Relaxed surfaces of SrCdB2O5 (C2/c)

Miller indices refer to the conventional cell with roughly a = 7.6 Å, b = 10.2 Å, c = 11.1 Å, beta = 99.2°. A slab's termination, or an adsorbate's site, needn't be the most stable one. Unless it was free, the lattice is the bulk crystal's, which may come from another functional.

A (110) slab (16 B, 8 Cd, 40 O and 8 Sr atoms), relaxed in r2SCAN:
72
Lattice="6.3609 0 0 -1.0703 11.0974 0 0 0 27.1608" pbc="T T F"
O 1.623 4.124 7.648
Cd 0.855 6.042 8.121
O 0.027 8.018 8.223
B 1.235 2.997 8.302
O -0.019 2.635 8.674
O 2.375 2.248 8.767
Sr 4.115 4.018 8.752
O 0.688 11.023 8.787
O 2.83 6.668 8.963
B 2.646 0.894 9.056
Cd 6.043 0.39 9.194
B -0.77 8.315 9.28
Sr 2.173 9.109 9.44
O 4.628 9.26 9.392
O 3.859 0.59 9.632
O -0.472 5.389 9.822
B 2.843 6.406 10.292
O -0.43 7.672 10.542
O 2.74 5.01 10.627
B -0.342 6.304 10.824
O 4.259 3.352 11.247
Sr 0.377 3.464 11.329
O 2.899 7.357 11.252
O 6.22 0.915 11.442
B 3.412 4.307 11.682
B 1.099 0.657 11.963
Cd 4.047 1.19 11.967
O 0.402 10.398 11.995
O -0.094 5.913 12.11
O 1.916 1.652 12.379
Sr 4.764 8.869 12.434
B 1.363 9.71 12.793
O 2.643 10.172 12.828
O 3.077 4.617 12.957
Cd 1.909 6.627 13.145
O 0.881 8.609 13.408
O -0.178 3.273 13.753
Cd 5.155 5.255 14.016
O 3.987 7.265 14.204
O 4.421 1.71 14.333
B 5.7 2.172 14.368
Sr 2.3 3.013 14.727
O 5.148 10.23 14.782
O 0.796 5.969 15.051
B 0.674 0.127 15.198
O 0.3 1.484 15.165
Cd 3.017 10.691 15.194
B 3.651 7.575 15.478
O 0.843 10.967 15.719
Sr 0.325 8.417 15.832
O 4.164 4.525 15.909
O 2.804 8.53 15.914
B 1.045 5.578 16.337
O 4.323 6.872 16.534
O 1.133 4.21 16.619
B 4.22 5.475 16.869
O 1.175 6.493 17.339
O 4.275 0.194 17.528
Sr 4.891 2.773 17.72
O 2.436 2.622 17.769
B 1.472 3.567 17.881
Cd 2.091 0.395 17.967
B 4.418 10.988 18.105
O 4.234 5.214 18.197
O 0.014 0.859 18.374
Sr 2.948 7.864 18.409
O 4.688 9.633 18.394
O 0.722 9.247 18.487
O 0.676 3.864 18.937
B -0.532 8.885 18.859
Cd -0.153 5.839 19.039
O 5.44 7.758 19.513

A (110) slab (16 B, 8 Cd, 40 O and 8 Sr atoms), relaxed in r2SCAN:
72
Lattice="6.3609 0 0 -1.0703 11.0974 0 0 0 27.4787" pbc="T T F"
O 5.31 7.547 7.926
O 4.275 3.364 8.515
O 3.898 5.744 8.539
B 5.19 6.374 8.48
Sr 0.39 3.36 8.651
O 6.114 0.82 8.817
B 3.571 4.44 8.932
O 0.439 10.376 9.083
B 1.038 0.598 9.19
O -0.172 5.693 9.212
Cd 4.019 1.321 9.361
Sr 4.776 9.127 9.533
O 1.858 1.59 9.626
O 2.48 4.397 9.779
B 1.399 9.687 9.845
O 2.625 10.244 10.027
Cd 1.858 6.515 10.067
O 0.983 8.499 10.374
O -0.223 3.234 11.02
Cd 5.256 5.293 11.209
O 3.958 7.208 11.253
B 5.674 2.138 11.648
O 4.38 1.722 11.671
O 5.215 10.242 11.833
Sr 2.221 3.062 11.9
O 0.849 5.949 12.226
Cd 3.033 10.632 12.327
B 0.704 0.104 12.381
O 0.279 1.455 12.442
B 3.63 7.535 12.533
Sr 0.343 8.394 12.852
O 0.844 10.918 12.94
O 4.084 4.569 12.963
O 2.787 8.494 12.955
B 1.027 5.607 13.536
O 4.33 6.871 13.614
O 0.961 4.226 13.865
B 4.263 5.49 13.943
O 4.447 0.179 14.539
O 2.503 2.603 14.523
O 1.207 6.529 14.515
Sr 4.947 2.704 14.626
B 1.66 3.563 14.945
O 5.012 9.643 15.037
B 4.587 10.993 15.098
Cd 2.257 0.466 15.152
O 4.442 5.148 15.252
O 0.076 0.856 15.645
Sr 3.069 8.035 15.579
B -0.383 8.96 15.831
O 0.91 9.375 15.807
O 1.333 3.889 16.226
Cd 0.034 5.804 16.27
O 5.514 7.863 16.458
O 4.308 2.598 17.105
Cd 3.433 4.582 17.412
O 2.665 0.853 17.452
B 3.891 1.411 17.634
O 2.811 6.7 17.699
Sr 0.515 1.97 17.946
O 3.433 9.507 17.852
Cd 1.271 9.776 18.118
O 5.463 5.404 18.267
B 4.252 10.499 18.288
O 4.851 0.721 18.396
B 1.72 6.657 18.547
O -0.823 10.278 18.661
Sr 4.901 7.738 18.827
O 1.393 5.353 18.94
B 0.1 4.724 18.999
O 1.016 7.733 18.964
O -0.02 3.55 19.553

A (221) slab (32 B, 16 Cd, 80 O and 16 Sr atoms), relaxed in r2SCAN:
144
Lattice="6.3609 0 0 -0.3677 23.7644 0 0 0 26.6526" pbc="T T F"
O 2.768 19.36 7.994
O 3.192 5.687 8.235
O 5.733 17.858 8.305
O 6.232 3.896 8.538
O 0.53 11.182 8.518
O 5.848 23.295 8.526
B 3.613 20.328 8.557
O 3.218 21.593 8.612
O 5.024 12.539 8.704
O 2.189 17.195 8.719
B 5.846 2.638 8.823
Sr 4.851 9.909 8.932
B -0.004 12.469 8.895
B 0.781 0.382 9.02
O 0.614 1.767 8.98
Cd 2.146 7.228 9.004
B 2.202 18.538 8.969
Sr 0.752 21.275 8.99
O 4.589 2.197 9.148
B 1.453 10.319 9.119
O 3.351 15.218 9.131
Sr 5.735 15.599 9.112
Cd 3.773 23.702 9.079
Cd 5.098 5.61 9.23
O 4.765 19.873 9.233
Sr 2.361 3.617 9.286
O 1 9.027 9.256
B 5.176 18.451 9.323
Cd 2.998 13.101 9.379
O 0.808 13.43 9.391
O 2.657 10.787 9.526
B 2.504 16.16 9.592
O 1.568 23.65 9.586
O 1.806 19.171 10.11
O 4.303 7.823 10.154
O 0.659 6.204 10.478
O 5.003 17.892 10.593
O 1.922 16.128 10.848
O 4.043 4.678 11.013
O 5.232 10.431 11.27
B 3.752 7.666 11.386
O 5.15 14.643 11.425
O 4.064 23.589 11.368
O 0.974 4.073 11.476
O 5.733 21.924 11.509
B 0.946 5.476 11.612
O 2.46 2.279 11.687
O 3.4 12.978 11.724
Cd 0.809 18.002 11.702
Sr 3.758 20.253 11.69
Sr 4.909 2.388 11.805
Sr 0.291 8.294 11.814
B 4.695 13.424 11.756
B 5.307 23.246 11.811
Cd 2.246 0.024 11.935
O 2.764 8.42 11.924
Cd 3.044 10.672 11.87
B 6.04 11.23 12.009
Cd 4.033 16.519 12.137
B 4.297 5.28 12.182
B 0.331 21.083 12.173
B 1.654 3.138 12.333
O 4.334 6.707 12.272
O 5.684 12.551 12.324
Sr 1.246 14.254 12.308
O 1.611 21.515 12.292
O 0.109 0.356 12.468
O 0.86 10.757 12.5
O -0.153 19.873 12.524
O 1.162 6.087 12.806
O 2.86 18.309 12.99
O 4.554 4.591 13.334
O 6.028 16.871 13.319
O 1.361 3.152 13.663
O 3.059 15.374 13.846
O 4.374 1.588 14.128
O 3.361 10.704 14.153
O 4.112 21.105 14.184
Sr 2.974 7.208 14.345
O 4.897 8.911 14.328
B 2.567 18.324 14.319
O -0.113 14.754 14.38
O 2.242 23.711 14.36
B 3.889 0.378 14.479
Cd 0.187 4.943 14.516
B -0.077 16.181 14.471
B 4.541 10.231 14.644
O 1.456 13.041 14.728
Cd 1.974 21.437 14.717
Cd 1.177 10.79 14.783
Sr 3.929 13.167 14.838
Sr 5.673 19.073 14.848
B 4.906 21.98 14.841
B 5.886 8.037 14.897
O 0.821 8.484 14.928
Sr 0.462 1.208 14.963
Cd 3.412 3.459 14.951
B 3.275 15.985 15.041
O 1.76 19.183 14.965
O 4.48 23.302 15.144
O 5.431 6.818 15.228
O 3.247 17.388 15.176
B 0.469 13.795 15.266
O -0.211 21.636 15.285
O 5.349 11.031 15.383
O 0.178 16.784 15.64
O 2.299 5.333 15.805
O 5.579 3.569 16.059
O 3.561 15.258 16.174
O 2.415 2.291 16.543
O -0.082 13.638 16.498
B 1.717 5.301 17.061
O 1.563 10.674 17.127
O 2.285 21.575 17.066
B 5.405 3.011 17.33
O 3.413 8.031 17.262
Cd 1.223 8.36 17.274
O 5.816 1.588 17.419
O 3.22 12.435 17.397
Cd 5.483 15.851 17.422
Sr 1.86 17.845 17.367
Sr 4.846 5.862 17.541
O 0.87 6.244 17.522
B 2.767 11.143 17.534
O 5.992 19.264 17.505
Cd 2.074 14.233 17.649
B 3.439 21.079 17.632
Cd 0.079 21.524 17.573
Sr 3.469 0.186 17.662
B 2.018 2.923 17.683
Sr 5.73 11.552 17.721
O 3.606 19.695 17.673
B 4.224 8.993 17.758
B 4.735 18.823 17.83
O 2.032 4.266 17.934
O 5.557 8.922 17.949
O 0.634 23.632 18.041
B 0.607 1.133 18.096
O 3.69 10.28 18.135
O 4.35 17.565 18.114
O 4.366 21.931 18.126
O 4.849 3.604 18.348
O 1.028 15.774 18.418
O 1.452 2.101 18.659

A (111) slab (24 B, 12 Cd, 60 O and 12 Sr atoms), relaxed in r2SCAN:
108
Lattice="6.3609 0 0 0.7026 13.3372 0 0 0 30.4423" pbc="T T F"
O 3.348 5.06 8.054
Cd 2.49 12.842 8.093
Sr 1.3 3.649 8.308
O 3.662 2.797 8.531
B 4.198 4.018 8.559
O 1.518 6.418 8.582
B 2.838 6.162 8.779
O 0.825 1.267 8.899
O 4.407 12.872 8.905
O 5.437 4.377 9.034
O 1.442 11.266 9.032
Cd 5.807 6.585 9.382
O 6.032 8.755 9.457
O 4.496 10.56 9.507
O 3.635 6.896 9.599
Sr 2.073 8.891 9.558
B 4.603 11.915 9.871
B 0.247 0.857 10.074
B 5.172 9.503 10.168
B 1.5 11.638 10.341
Sr 3.3 1.445 10.526
O 1.693 3.6 10.679
O 1.484 13.012 10.693
O 5.717 1.523 10.819
O 4.826 12.311 11.159
Cd 5.872 3.707 11.319
O 1.673 10.73 11.338
O 4.846 9.258 11.484
B 2.511 4.187 11.584
O 6.23 5.966 11.63
O 1.617 7.636 11.671
B 1.166 6.373 11.774
O 3.695 3.626 11.95
O 2.139 5.411 12.19
Sr 4.072 7.078 12.442
Cd 3.726 10.923 12.574
Cd 0.541 9.323 12.738
Sr 6.56 13.212 12.951
O 1.47 1.49 13.283
O 6.236 3.213 13.553
B 2.436 0.512 13.657
O 2.674 12.577 13.663
O 3.719 0.898 13.901
B 1.087 2.689 13.925
O 5.798 10.994 13.894
O 2.557 9.482 14.006
O 5.918 7.859 14.142
Cd 4.042 3.175 14.236
O 4.3 5.417 14.516
O 2.786 7.203 14.625
Sr 0.413 5.462 14.692
O 1.884 3.312 14.823
B 2.767 8.572 15.005
B 5.405 10.687 15.159
B 3.431 6.101 15.284
B 6.07 8.216 15.437
O 6.25 0.139 15.619
Sr 2.062 11.326 15.75
O 6.05 9.585 15.817
O 4.536 11.371 15.926
Cd 4.092 0.276 16.207
O 2.919 8.929 16.301
O 6.279 7.306 16.436
B 0.686 0.762 16.517
O 4.415 2.553 16.541
O 3.038 5.794 16.548
B 5.697 2.939 16.785
O 6.163 4.211 16.78
O 1.898 0.238 16.889
O 0.303 1.961 17.159
Sr 2.276 3.576 17.492
Cd 1.935 7.465 17.705
Cd 5.11 5.865 17.868
Sr 4.764 9.71 18.001
O 6.697 11.377 18.252
O 5.141 13.162 18.492
B 1.31 10.415 18.668
O 0.858 9.152 18.771
O 2.606 10.822 18.813
B 6.325 12.601 18.859
O 3.99 7.53 18.958
O 0.802 6.058 19.104
Cd 2.964 13.081 19.123
O 4.011 4.477 19.283
O 2.417 1.928 19.623
O 0.991 3.776 19.749
O 0.783 13.188 19.763
Sr 4.834 2.005 19.916
B 0.976 5.15 20.101
B 3.665 7.285 20.275
B 1.526 2.594 20.369
B 4.233 4.873 20.571
O 5.201 9.892 20.843
O 4.34 6.228 20.936
Sr 6.764 7.897 20.884
O 2.804 8.033 20.985
Cd 3.029 10.203 21.06
O 1.033 5.522 21.41
O 3.399 12.411 21.409
O 0.948 2.184 21.543
O 4.429 3.916 21.537
B 5.999 10.626 21.664
O 4.472 0.654 21.911
O 0.958 10.37 21.86
B 4.638 12.77 21.883
Sr 1.175 13.139 22.135
Cd 6.346 3.946 22.349
O 5.488 11.728 22.389

A (100) slab (24 B, 12 Cd, 60 O and 12 Sr atoms), relaxed in r2SCAN with the first 48 atoms held:
108
Lattice="10.1723 0 0 0 11.1489 0 0 0 28.6667" pbc="T T F"
O 1.815 3.262 12.129
O 8.358 8.836 12.129
O 4.108 1.417 12.211
O 6.065 6.991 12.211
B 0.981 2.213 12.281
B 9.191 7.788 12.281
B 6.067 3.972 12.615
B 4.105 9.546 12.615
O 9.194 4.768 12.685
O 0.979 10.342 12.685
O 6.901 2.923 12.766
O 3.272 8.498 12.766
Cd 6.086 0.837 13.101
Cd 4.086 6.411 13.101
O 5.027 4.307 13.425
O 5.146 9.882 13.425
O 1.173 1.465 13.487
O 8.999 7.039 13.487
B 1.384 0.069 13.633
B 8.788 5.644 13.633
O 8.19 0.339 13.871
O 1.983 5.913 13.871
Sr 3.214 2.787 14.333
Sr 8.84 2.787 14.333
Sr 1.332 8.362 14.333
Sr 6.958 8.362 14.333
O 8.19 5.236 14.796
O 1.983 10.81 14.796
B 1.384 5.505 15.033
B 8.788 11.08 15.033
O 5.027 1.267 15.242
O 1.173 4.11 15.179
O 5.146 6.841 15.242
O 8.999 9.684 15.179
Cd 6.086 4.738 15.566
Cd 4.086 10.312 15.566
O 6.901 2.651 15.9
O 3.272 8.226 15.9
O 9.194 0.806 15.981
O 0.979 6.381 15.981
B 6.067 1.603 16.052
B 4.105 7.177 16.052
B 0.981 3.361 16.386
B 9.191 8.936 16.386
O 1.815 2.312 16.537
O 4.108 4.157 16.456
O 8.358 7.887 16.537
O 6.065 9.732 16.456
Cd 4.328 0.201 8.434
O 4.969 2.288 8.419
O 6.822 3.89 8.436
Cd 5.844 5.776 8.434
O 5.203 7.863 8.419
O 3.35 9.464 8.436
B 6.242 2.679 8.645
B 3.93 8.254 8.645
O 3.801 5.181 8.939
O 6.372 10.756 8.939
O 7.115 1.833 9.419
O 3.057 7.407 9.419
B 6.879 0.505 9.795
B 3.294 6.079 9.795
O 2.945 0.847 10.19
O 7.227 6.422 10.19
Sr 3.655 3.258 10.428
Sr 6.517 8.832 10.428
Sr 8.308 3.618 10.596
Sr 1.864 9.192 10.596
O 7.184 0.14 11.088
O 2.988 5.715 11.088
B 3.659 0.525 11.288
B 6.513 6.1 11.288
O 6.224 4.701 11.412
O 3.948 10.275 11.412
O 10.014 1.963 11.576
O 0.158 7.537 11.576
Cd 1.015 5.439 11.934
Cd 9.157 11.014 11.934
Cd 1.015 0.135 16.732
Cd 9.157 5.709 16.732
O 10.014 3.612 17.09
O 0.158 9.186 17.09
O 6.224 0.873 17.255
O 3.948 6.448 17.255
B 3.659 5.049 17.378
B 6.513 10.624 17.378
O 7.184 5.434 17.579
O 2.988 11.008 17.579
Sr 8.308 1.956 18.071
Sr 1.864 7.531 18.071
Sr 3.655 2.317 18.239
Sr 6.517 7.891 18.239
O 2.945 4.727 18.477
O 7.227 10.302 18.477
B 6.879 5.07 18.872
B 3.294 10.644 18.872
O 7.115 3.742 19.247
O 3.057 9.316 19.247
O 3.801 0.393 19.727
O 6.372 5.968 19.727
B 6.242 2.895 20.022
B 3.93 8.47 20.022
O 6.822 1.684 20.231
O 4.969 3.286 20.248
Cd 4.328 5.373 20.233
O 3.35 7.259 20.231
O 5.203 8.86 20.248
Cd 5.844 10.948 20.233
